Relaxed surfaces of La2AlN3 (C2/c)

Miller indices refer to the conventional cell with roughly a = 5.6 Å, b = 10.8 Å, c = 11.9 Å, beta = 93.3°. A slab's termination, or an adsorbate's site, needn't be the most stable one. Unless it was free, the lattice is the bulk crystal's, which may come from another functional.

A (010) slab (8 Al, 16 La and 24 N atoms), relaxed in r2SCAN:
48
Lattice="5.6676 0 0 0.5968 11.9568 0 0 0 25.5406" pbc="T T F"
La 1.858 7.695 7.936
La 4.705 10.24 7.936
N 4.118 7.549 8.231
N 2.445 10.386 8.231
La 1.416 0.873 8.876
La 4.55 5.105 8.876
N 4.496 0.306 9.031
N 1.47 5.673 9.031
N 2.983 2.989 9.322
Al 4.298 1.944 10.014
Al 1.668 4.034 10.014
Al 4.567 7.941 10.047
N 0.448 8.968 9.974
Al 1.996 9.995 10.047
N 0.149 2.989 10.115
N 4.633 6.311 11.032
N 3.281 8.968 10.98
N 1.93 11.625 11.032
La 1.759 6.855 11.235
La 4.804 11.08 11.235
N 3.974 1.542 11.939
N 1.992 4.436 11.939
La 1.492 1.826 12.226
La 4.474 4.152 12.226
La 4.625 7.805 13.314
La 1.938 10.131 13.314
N 1.439 7.52 13.602
N 5.124 10.415 13.602
La 4.295 0.877 14.306
La 1.671 5.101 14.306
N 1.501 0.332 14.508
N 4.465 5.646 14.508
N 0.149 2.989 14.561
N 3.281 8.968 15.426
Al 1.434 1.962 15.494
Al 4.532 4.016 15.494
Al 1.763 7.923 15.526
Al 4.8 10.013 15.526
N 2.983 2.989 15.567
N 0.448 8.968 16.219
N 1.961 6.284 16.509
N 4.602 11.651 16.509
La 4.548 6.851 16.665
La 2.015 11.084 16.665
N 0.986 1.571 17.309
N 4.98 4.408 17.309
La 4.393 1.717 17.604
La 1.573 4.262 17.604

A (10-1) slab (16 Al, 32 La and 48 N atoms), relaxed in r2SCAN with the first 48 atoms held:
96
Lattice="10.8568 0 0 0 12.9876 0 0 0 25.0477" pbc="T T F"
Al 5.422 1.917 10.429
Al 0.007 8.411 10.429
La 8.621 2.1 10.47
La 7.664 8.594 10.47
N 3.567 2.157 10.911
La 1.144 2.905 10.862
N 6.497 3.424 10.892
N 1.862 8.651 10.911
La 4.285 9.399 10.862
N 9.789 9.918 10.892
N 6.357 0.481 11.219
N 10.851 0.481 11.219
N 5.434 6.975 11.219
N 9.928 6.975 11.219
N 9.789 4.032 11.547
N 1.862 5.299 11.528
N 6.497 10.525 11.547
N 3.567 11.792 11.528
La 4.285 4.55 11.576
La 1.144 11.044 11.576
La 7.664 5.356 11.969
Al 0.007 5.539 12.01
La 8.621 11.85 11.969
Al 5.422 12.033 12.01
Al 10.85 0.81 13.038
Al 5.435 7.304 13.038
La 3.192 0.993 13.079
La 2.236 7.487 13.079
N 8.995 1.05 13.52
La 6.572 1.799 13.471
N 1.068 2.318 13.5
N 7.29 7.544 13.52
La 9.713 8.293 13.471
N 4.36 8.811 13.5
N 0.006 5.868 13.828
N 4.5 5.868 13.828
N 0.929 12.362 13.828
N 5.423 12.362 13.828
N 7.29 4.192 14.136
N 8.995 10.686 14.136
N 4.36 2.925 14.156
La 9.713 3.444 14.185
N 1.068 9.419 14.156
La 6.572 9.938 14.185
La 2.236 4.249 14.578
Al 5.435 4.432 14.619
La 3.192 10.743 14.578
Al 10.85 10.926 14.619
Al 10.797 3.057 8.114
Al 5.488 9.551 8.114
La 3.258 3.068 8.199
La 2.17 9.561 8.199
N 9.031 3.428 8.411
La 6.656 3.959 8.36
N 1.078 4.478 8.447
N 7.254 9.922 8.411
La 9.629 10.453 8.36
N 4.35 10.972 8.447
N 0.905 1.59 8.626
N 5.276 1.721 8.559
N 4.523 8.084 8.626
N 0.152 8.215 8.559
La 9.636 5.872 8.894
La 6.649 12.366 8.894
N 4.328 5.004 9.019
N 1.101 11.498 9.019
N 7.277 6.167 9.103
N 9.008 12.661 9.103
Al 10.854 0.099 9.364
La 2.238 6.342 9.354
Al 5.432 6.593 9.364
La 3.19 12.836 9.354
La 8.619 0.007 15.694
Al 0.003 6.25 15.683
La 7.667 6.501 15.694
Al 5.425 12.744 15.683
N 3.579 0.182 15.945
N 1.849 6.676 15.945
N 6.529 1.345 16.029
N 9.756 7.839 16.029
La 1.221 0.477 16.154
La 4.208 6.971 16.154
N 9.952 4.759 16.422
N 6.333 11.253 16.422
N 5.581 4.628 16.489
N 10.704 11.122 16.489
N 9.779 1.871 16.601
N 1.826 2.921 16.637
N 6.507 8.365 16.601
N 3.602 9.415 16.637
La 4.201 2.39 16.687
La 1.227 8.884 16.687
La 7.598 3.282 16.848
La 8.687 9.775 16.848
Al 0.059 3.292 16.934
Al 5.369 9.786 16.934

A (021) slab (12 Al, 24 La and 36 N atoms), relaxed in r2SCAN with the first 34 atoms held:
72
Lattice="5.6676 0 0 -2.237 13.1314 0 0 0 30.8825" pbc="T T F"
N 1.087 8.928 12.143
N 4.068 6.802 12.237
N 2.685 4.008 12.326
La -1.363 9.288 12.391
La 1.409 6.389 12.508
Al 1.139 3.085 12.744
N 3.769 0.476 12.763
La 1.111 -0.001 12.896
N -0.149 4.394 13.177
N 2.983 11.314 13.957
La 3.96 2.578 14.238
N 1.302 2.101 14.371
Al 1.695 12.624 14.39
La 1.424 9.32 14.626
La 4.197 6.421 14.743
N 0.149 11.7 14.808
N -1.234 8.906 14.897
N 1.747 6.78 14.991
Al -1.396 10.778 15.228
La 1.173 4.239 15.733
N 4.282 0.632 15.91
N 3.623 4.189 16.167
La 1.064 0.582 16.344
Al 1.396 7.174 16.849
N -1.747 11.172 17.086
N 1.234 9.046 17.18
N -0.149 6.252 17.269
La 1.471 11.532 17.334
La -1.424 8.633 17.45
N 0.935 2.72 17.706
Al 3.973 5.329 17.687
La 3.945 2.243 17.839
N 2.685 6.638 18.12
N 2.386 0.427 18.9
La 1.826 11.203 7.883
N -1.556 11.497 7.969
La 1.252 0.125 9.278
Al -1.45 10.329 9.437
N 1.528 13.009 9.421
La 4.038 6.902 9.631
N -0.454 8.842 9.577
N 2.431 9.781 9.645
La 1.195 4.299 9.843
N 1.586 6.619 10.033
N 4.658 4.508 10.114
Al 1.198 8.505 10.241
La 4.047 1.912 10.83
N -1.045 11.558 10.954
N 0.803 1.98 11.174
La 1.622 11.377 11.409
Al 4.226 4.921 11.931
Al 1.099 1.735 19.305
N 4.065 4.325 19.372
La 1.157 4.838 19.354
La -1.387 11.546 19.548
La 1.38 8.763 19.659
N 5.211 0.861 19.782
N -1.11 9.064 19.857
N 1.578 11.174 19.912
Al 1.444 13.044 20.166
La 4.067 6.788 20.666
N 1.574 2.747 20.832
N 0.805 6.522 21.084
La 3.791 2.818 21.228
Al -1.313 9.533 21.875
N 3.28 0.378 21.977
N -1.614 11.412 22.009
N 2.943 8.373 22.092
La 1.012 0.6 22.188
Al 1.291 7.739 22.37
La 1.579 11.034 22.463
N 0.249 9.135 22.69

A (023) slab (16 Al, 32 La and 48 N atoms), relaxed in r2SCAN:
96
Lattice="5.6676 0 0 -2.237 20.2033 0 0 0 28.8125" pbc="T T F"
La 3.684 0.109 7.907
Al 1.194 4.176 8.21
N -2.04 19.939 8.153
N 2.378 2.839 8.281
N 1.551 5.902 8.757
N -0.373 3.681 8.972
La 3.927 5.902 9.142
N 1.033 18.24 9.1
N 3.675 8.447 9.342
La -1.502 18.025 9.301
Al 3.697 2.946 9.549
La 1.215 8.147 9.589
La 3.826 10.844 9.594
La 0.83 1.388 9.687
Al 1.284 16.602 9.828
N 1.379 10.758 9.98
N 3.779 1.139 10.174
La 1.162 13.144 10.158
N -0.021 15.542 10.38
N 3.548 13.264 10.497
N 2.765 16.467 10.849
N 3.371 4.18 11.057
La 0.879 4.565 11.132
Al 3.999 15.043 11.052
Al 3.943 8.368 11.194
N -1.138 19.429 11.342
N -0.415 7.057 11.428
La 1.315 19.224 11.359
N 4.252 10.15 11.885
N 2.374 7.809 11.99
N 0.615 2.33 12.196
La 1.054 10.307 12.364
N 0.949 12.849 12.505
La 3.665 2.143 12.577
Al 0.788 0.517 12.759
Al 0.841 7.219 12.823
La 3.914 12.533 12.85
La 1.15 15.403 12.775
La 3.683 5.679 13.009
N -1.523 15.076 13.035
La -1.663 17.582 13.2
N 0.991 5.434 13.48
N 2.695 20.127 13.616
N 0.787 17.775 13.652
N 2.11 0.66 14.101
N 0.474 8.47 14.239
La 3.694 8.918 14.29
Al 1.088 12.782 14.404
Al 1.149 19.523 14.409
La 0.78 3.183 14.523
N 4 3.631 14.574
N 2.364 11.441 14.711
N -0.458 12.177 15.197
N 1.45 14.529 15.16
N 3.483 6.667 15.332
La 3.9 14.722 15.613
La 0.791 6.422 15.804
N -1.908 17.229 15.778
Al 3.633 4.882 15.989
La 1.087 16.902 16.038
La -1.677 19.772 15.963
Al 3.686 11.584 16.054
La 0.809 9.958 16.235
N 1.288 19.455 16.308
La 3.42 1.794 16.448
N 3.859 9.772 16.616
N 2.1 4.292 16.822
N 0.222 1.951 16.928
N 4.889 5.044 17.385
N 3.375 12.875 17.471
La 0.922 13.081 17.454
Al 0.531 3.733 17.619
La 3.595 7.536 17.68
N 1.103 7.921 17.755
Al -1.762 17.262 17.76
N -0.528 15.837 17.964
N -1.311 19.04 18.315
N 2.258 16.763 18.433
N 0.695 10.962 18.639
La 1.075 19.161 18.655
N 3.095 1.343 18.832
Al 0.953 15.702 18.984
La 3.644 10.713 19.125
La 0.648 1.257 19.219
La 3.259 3.954 19.224
Al 0.777 9.155 19.264
N 0.799 3.654 19.47
La 3.739 14.28 19.512
La 0.547 6.199 19.671
N 1.204 14.065 19.712
N -0.821 8.421 19.841
N 2.923 6.199 20.055
N 2.096 9.262 20.531
Al 3.28 7.925 20.602
N 4.277 12.365 20.66
La 0.79 11.992 20.905
